Relaxed surfaces of Sm2Mo2C3 (C2/m)

Miller indices refer to the conventional cell with roughly a = 11.3 Å, b = 3.5 Å, c = 5.8 Å, beta = 106.2°. A slab's termination, or an adsorbate's site, needn't be the most stable one. Unless it was free, the lattice is the bulk crystal's, which may come from another functional.

A (001) slab (6 C, 4 Mo and 4 Sm atoms), relaxed in RPBE:
14
Lattice="3.4804 0 0 1.7402 5.7153 0 0 0 24.7176" pbc="T T F"
Sm 1.74 2.342 7.842
C 3.48 4.44 8.206
Mo 1.74 5.335 8.897
C 3.48 1.603 9.495
Mo 3.48 3.541 10.212
C 1.74 4.576 10.875
Sm 1.74 0.881 11.362
Sm 1.74 4.033 13.356
C 1.74 0.337 13.843
Mo 3.48 1.372 14.506
C 3.48 3.31 15.223
Mo 3.48 5.294 15.82
C 3.48 0.474 16.512
Sm 1.74 2.572 16.875

A (001) slab with CO added as an adsorbate (13 C, 8 Mo, 1 O and 8 Sm atoms), relaxed in RPBE with the first 16 atoms held:
30
Lattice="1.7402 5.7153 0 -6.9608 0 0 0 0 24.7176" pbc="T T F"
Sm -5.221 2.342 6.592
Sm -1.74 2.342 6.592
C -3.48 4.44 6.956
C 0 4.44 6.956
Mo -5.221 5.335 7.647
Mo -1.74 5.335 7.647
C -3.48 1.603 8.245
C 0 1.603 8.245
Mo -3.48 3.541 8.962
Mo 0 3.541 8.962
C -5.221 4.576 9.625
C -1.74 4.576 9.625
Sm -5.221 0.881 10.112
Sm -1.74 0.881 10.112
Sm -5.221 4.033 12.106
Sm -1.74 4.033 12.106
C -5.24 0.283 12.592
C -1.745 0.399 12.641
Mo 0.018 1.451 13.226
Mo -3.504 1.248 13.381
C 0.112 3.367 13.936
C -3.53 3.162 13.991
Mo -3.736 5.167 14.488
Mo 0.172 5.377 14.668
C 0.083 0.711 15.321
C -2.031 5.71 15.309
Sm -1.611 2.881 15.675
Sm -5.148 2.409 15.804
C -2.817 0.642 16.102
O -3.07 1.568 17.051

A (001) slab with CO added as an adsorbate (13 C, 8 Mo, 1 O and 8 Sm atoms), relaxed in RPBE with the first 16 atoms held:
30
Lattice="1.7402 5.7153 0 -6.9608 0 0 0 0 24.7176" pbc="T T F"
Sm -5.221 2.342 6.592
Sm -1.74 2.342 6.592
C -3.48 4.44 6.956
C 0 4.44 6.956
Mo -5.221 5.335 7.647
Mo -1.74 5.335 7.647
C -3.48 1.603 8.245
C 0 1.603 8.245
Mo -3.48 3.541 8.962
Mo 0 3.541 8.962
C -5.221 4.576 9.625
C -1.74 4.576 9.625
Sm -5.221 0.881 10.112
Sm -1.74 0.881 10.112
Sm -5.221 4.033 12.106
Sm -1.74 4.033 12.106
C -5.202 0.344 12.601
C -1.767 0.373 12.578
Mo -0.042 1.331 13.254
Mo -3.443 1.353 13.262
C -0.011 3.239 13.835
C -3.466 3.296 13.989
Mo -3.455 5.266 14.535
Mo -0.03 5.171 14.767
C 0.079 0.531 15.197
C -3.555 0.641 15.241
Sm -5.264 2.532 15.692
Sm -1.716 2.482 15.728
C -0.035 4.384 16.512
O -0.018 3.589 17.481

A (001) slab (12 C, 8 Mo and 8 Sm atoms), relaxed in RPBE with the first 16 atoms held:
28
Lattice="1.7402 5.7153 0 -6.9608 0 0 0 0 24.7176" pbc="T T F"
Sm -5.221 2.342 6.592
Sm -1.74 2.342 6.592
C -3.48 4.44 6.956
C 0 4.44 6.956
Mo -5.221 5.335 7.647
Mo -1.74 5.335 7.647
C -3.48 1.603 8.245
C 0 1.603 8.245
Mo -3.48 3.541 8.962
Mo 0 3.541 8.962
C -5.221 4.576 9.625
C -1.74 4.576 9.625
Sm -5.221 0.881 10.112
Sm -1.74 0.881 10.112
Sm -5.221 4.033 12.106
Sm -1.74 4.033 12.106
C -5.221 0.334 12.592
C -1.739 0.341 12.594
Mo -3.483 1.371 13.258
Mo 0.003 1.375 13.254
C -3.481 3.309 13.974
C 0.001 3.313 13.974
Mo -3.484 5.291 14.571
Mo 0.003 5.295 14.571
C -3.482 0.469 15.258
C -0.001 0.483 15.261
Sm -5.222 2.565 15.626
Sm -1.738 2.572 15.625
